Relaxed point defects in Pr3Th5As8 (R-3m)

Each is one defect in a periodic cell, named by the atoms that it adds and removes. Nearby atoms may have rearranged, and its site needn't be the most stable one. Unless it was free, the lattice is the bulk crystal's, which may come from another functional.

One interstitial H atom (As16HPr6Th10), relaxed in r2SCAN+rVV10 with the lattice free:
33
Lattice="4.2492 7.3574 0.0005 4.2471 -7.3563 0 0.0025 24.5224 -13.9664" pbc="T T T"
As 4.236 19.608 -12.27
As 2.118 23.276 -12.27
As 6.34 23.268 -12.263
As 4.222 26.949 -12.288
Pr 4.241 14.685 -10.517
Pr 2.104 18.385 -10.517
Pr 6.356 18.373 -10.452
Th 4.219 22.043 -10.515
As 4.306 9.727 -8.783
As 2.091 13.564 -8.783
As 4.154 17.102 -8.761
As 6.371 13.477 -8.677
H 2.127 11.027 -7.695
Th 4.123 12.179 -7.039
Th 2.104 15.918 -6.998
Th 6.358 16.039 -7.037
Th 4.336 19.542 -7.037
As 4.215 7.328 -5.332
As 6.37 11.021 -5.313
As 4.243 14.705 -5.313
As 2.088 11.004 -5.106
Th 4.217 2.426 -3.495
Pr 2.104 6.11 -3.527
Pr 6.349 6.128 -3.498
Pr 4.242 9.777 -3.498
As 4.229 -2.472 -1.727
As 2.116 1.212 -1.73
As 6.338 1.208 -1.744
As 4.223 4.871 -1.744
Th 4.233 -0.024 -0.018
Th 2.104 3.664 -0.018
Th 6.35 3.657 -0.029
Th 4.222 7.332 -0.018

One interstitial N atom (As32NPr12Th20), relaxed in r2SCAN+rVV10 with the lattice free:
65
Lattice="8.5226 4.9205 -6.9598 0 9.841 6.9598 8.5226 -4.9205 6.9598" pbc="T T T"
Pr 10.628 6.144 -3.448
Th 4.263 2.468 -3.238
As 10.696 1.238 -1.731
As 14.874 1.238 -1.731
As 8.474 4.9 -1.682
As 12.785 4.906 -1.696
As 10.635 8.63 -1.696
As 6.414 8.655 -1.731
As 8.503 12.273 -1.731
N 4.263 2.468 -0.902
Th 4.263 0.255 -0.096
Th 2.346 3.575 -0.096
Th 6.179 3.575 -0.096
Th 12.785 0.003 0.022
Th 10.629 3.689 -0.014
Th 8.503 7.371 -0.014
Th 12.785 7.389 0.011
Th 6.389 11.082 0.022
As 8.468 2.495 1.668
As 12.785 2.493 1.677
As 6.389 6.097 1.668
As 10.624 6.141 1.703
As 8.545 9.837 1.677
As 10.699 -1.248 1.763
As 14.872 -1.248 1.763
As 4.263 2.468 1.997
Pr 10.622 1.278 3.446
Pr 14.948 1.278 3.446
Pr 6.412 8.571 3.446
Pr 8.574 12.317 3.446
Th 4.263 -2.43 3.46
Pr 6.419 1.223 3.512
Th 0.021 4.917 3.46
Th 8.504 4.917 3.46
Pr 12.785 4.947 3.471
Pr 4.263 4.959 3.512
Pr 10.671 8.61 3.471
Pr 14.9 8.61 3.471
As 12.785 0.279 5.135
As 6.628 10.944 5.135
As 10.634 3.735 5.229
As 8.545 7.353 5.229
As 8.574 -0.021 5.278
As 6.413 3.71 5.264
As 4.263 7.446 5.278
As 12.785 7.389 5.279
Th 6.419 -1.231 6.946
Th 8.545 2.451 6.946
Th 2.137 6.185 6.946
Th 6.389 6.185 6.946
Th 12.785 2.517 6.956
Th 10.658 6.161 6.982
Th 8.566 9.825 6.956
Th 17.004 9.825 6.956
As 8.58 -2.425 8.628
As 10.659 1.176 8.628
As 8.503 4.916 8.637
As 2.183 8.654 8.628
As 6.342 8.654 8.628
As 6.424 1.22 8.663
As 4.263 4.964 8.663
As 12.785 4.98 8.723
Pr 10.636 3.651 10.405
Pr 8.473 7.397 10.405
As 10.42 6.023 12.095

One interstitial C atom (As32CPr12Th20), relaxed in r2SCAN+rVV10 with the lattice free:
65
Lattice="8.524 4.9213 -6.9699 0.0041 9.8397 6.9728 8.5235 -4.9163 6.9728" pbc="T T T"
Th 12.75 2.44 -3.432
As 6.378 1.348 -1.813
As 2.195 1.213 -1.706
As 10.627 1.214 -1.708
As 14.907 1.228 -1.716
As 4.263 4.91 -1.737
As 8.528 4.928 -1.717
As 12.779 4.913 -1.716
As 6.41 8.617 -1.726
As 10.639 8.612 -1.736
As 8.521 12.28 -1.736
Th 2.141 3.683 -0.013
Th 6.395 3.7 -0.021
Th 10.654 3.69 -0.015
Th 8.53 7.379 -0.008
As 4.278 2.447 1.679
As 8.51 2.466 1.699
As 12.783 2.459 1.685
As 6.411 6.15 1.717
As 10.649 6.14 1.704
As 8.521 9.835 1.697
As 6.387 -1.234 1.998
Pr 8.565 -2.486 3.544
Pr 2.138 1.225 3.471
Pr 10.656 1.23 3.472
Pr 14.919 1.237 3.468
Pr 6.392 1.278 3.544
Pr 4.257 4.9 3.459
Th 8.539 4.905 3.46
Pr 12.793 4.919 3.468
Pr 6.396 8.609 3.507
Pr 10.683 8.613 3.456
Pr 8.543 12.318 3.456
As 10.65 3.694 5.236
As 4.168 7.322 5.175
As 8.623 7.306 5.16
As 8.537 0.007 5.275
As 6.414 3.751 5.266
As 12.798 7.378 5.255
Th 2.128 6.144 6.948
Th 6.395 -1.23 6.953
Th 4.264 2.463 6.957
Th 8.527 2.47 6.96
Th 12.787 2.461 6.963
Th 10.668 6.145 6.951
Th 14.922 6.155 6.965
Th 6.393 6.291 6.958
C 6.413 8.618 6.985
Th 4.387 9.765 6.958
Th 8.423 9.779 6.96
Th 12.789 9.838 6.958
As 8.532 -2.446 8.675
As 6.41 1.229 8.675
As 10.638 1.22 8.674
As 8.525 4.938 8.652
As 12.798 4.934 8.69
As 4.271 4.957 8.671
As 2.171 8.594 8.671
As 10.657 8.594 8.672
As 14.909 8.61 8.677
Th 8.522 -0.001 10.439
Pr 6.397 3.696 10.444
Pr 10.638 3.694 10.432
Th 12.784 7.399 10.433
Th 8.531 4.918 13.93

One interstitial O atom (As32OPr12Th20), relaxed in r2SCAN+rVV10 with the lattice free:
65
Lattice="8.5186 4.9182 -6.9564 0 9.8364 6.9564 8.5186 -4.9182 6.9564" pbc="T T T"
Th 4.279 2.483 -3.458
Th 12.761 2.483 -3.458
Th 8.52 9.829 -3.458
As 8.52 4.931 -1.962
As 2.161 1.26 -1.701
As 6.396 1.307 -1.665
As 10.644 1.307 -1.665
As 14.879 1.26 -1.701
As 4.319 4.905 -1.665
As 12.721 4.905 -1.665
As 6.443 8.583 -1.665
As 10.597 8.583 -1.665
As 8.52 12.275 -1.701
Th 4.28 0.029 0.015
Th 12.76 0.029 0.015
Th 2.154 3.711 0.015
Th 14.886 3.711 0.015
Th 6.394 11.055 0.015
Th 10.646 11.055 0.015
Th 6.569 3.805 0.085
Th 10.471 3.805 0.085
Th 8.52 7.184 0.085
O 8.52 4.931 0.906
As 4.312 2.502 1.682
As 12.727 2.502 1.682
As 8.52 9.79 1.682
As 8.52 2.226 1.814
As 6.177 6.284 1.814
As 10.863 6.284 1.814
Th 8.52 4.931 3.281
Pr 2.157 1.258 3.446
Pr 14.882 1.258 3.446
Pr 8.52 12.278 3.446
Pr 8.52 -2.464 3.488
Pr 6.358 1.202 3.515
Pr 10.682 1.202 3.515
Pr 4.209 4.923 3.515
Pr 12.831 4.923 3.515
Pr 6.371 8.669 3.515
Pr 10.668 8.669 3.515
As 6.437 3.729 5.191
As 10.603 3.729 5.191
As 8.52 7.337 5.191
As 8.52 -0.01 5.279
As 4.24 7.402 5.279
As 12.799 7.402 5.279
Th 8.52 -4.905 6.947
Th 8.52 2.478 6.937
Th 6.395 6.158 6.937
Th 10.645 6.158 6.937
Th 4.307 2.499 6.959
Th 12.732 2.499 6.959
Th 8.52 9.796 6.959
As 8.52 4.931 8.64
As 8.52 -2.425 8.655
As 6.43 1.243 8.688
As 10.61 1.243 8.687
As 4.281 4.966 8.688
As 12.759 4.966 8.687
As 2.149 8.61 8.655
As 6.37 8.585 8.688
As 10.669 8.585 8.688
As 14.891 8.61 8.655
Pr 6.406 3.711 10.445
Pr 10.634 3.711 10.445

One interstitial B atom (As32BPr12Th20), relaxed in r2SCAN+rVV10 with the lattice free:
65
Lattice="8.5607 4.9425 -6.898 0 9.8851 6.8979 8.5607 -4.9425 6.898" pbc="T T T"
Th 8.562 4.986 -6.856
As 8.562 7.478 -5.086
Th 4.273 2.474 -3.436
Pr 6.4 6.16 -3.411
Pr 10.725 6.16 -3.411
Th 8.562 9.883 -3.082
As 6.408 1.242 -1.719
As 10.717 1.242 -1.719
As 2.159 1.277 -1.665
As 14.966 1.277 -1.665
As 4.253 4.904 -1.665
As 8.562 4.892 -1.692
As 12.872 4.904 -1.665
B 8.562 9.883 -0.455
Th 4.297 0.013 0.006
Th 12.828 0.013 0.006
Th 6.417 3.684 0.006
Th 10.708 3.684 0.006
Th 4.242 7.389 0.042
Th 8.562 7.376 -0.036
Th 12.883 7.389 0.042
Th 2.13 3.712 0.076
Th 14.995 3.712 0.076
As 8.562 9.883 1.629
As 4.298 2.46 1.712
As 8.562 2.477 1.708
As 12.827 2.46 1.712
As 6.432 6.144 1.709
As 10.693 6.144 1.709
As 2.085 6.143 1.812
As 15.04 6.143 1.812
Pr 6.431 8.652 3.43
Pr 10.694 8.652 3.43
Pr 8.562 12.344 3.43
Th 4.291 -2.468 3.462
Pr 8.562 -2.449 3.478
Pr 6.444 1.221 3.478
Pr 10.681 1.221 3.478
Pr 4.308 4.929 3.487
Th 8.562 4.93 3.462
Pr 12.817 4.929 3.487
Pr 2.145 8.675 3.487
Pr 14.98 8.675 3.487
As 2.315 3.605 5.207
As 14.81 3.605 5.207
As 6.469 3.698 5.233
As 10.656 3.698 5.233
As 4.324 7.436 5.206
As 8.562 7.395 5.179
As 12.801 7.436 5.206
As 8.562 -0.002 5.273
Th 2.173 6.194 6.862
Th 6.443 6.181 6.904
Th 10.682 6.181 6.904
Th 14.952 6.194 6.862
Th 8.562 9.883 6.874
Th 8.562 2.455 6.974
As 4.305 4.965 8.607
As 8.562 4.958 8.61
As 12.82 4.965 8.607
As 6.415 8.643 8.606
As 10.709 8.643 8.606
As 2.175 8.655 8.607
As 14.95 8.655 8.607
As 8.562 2.669 12.105
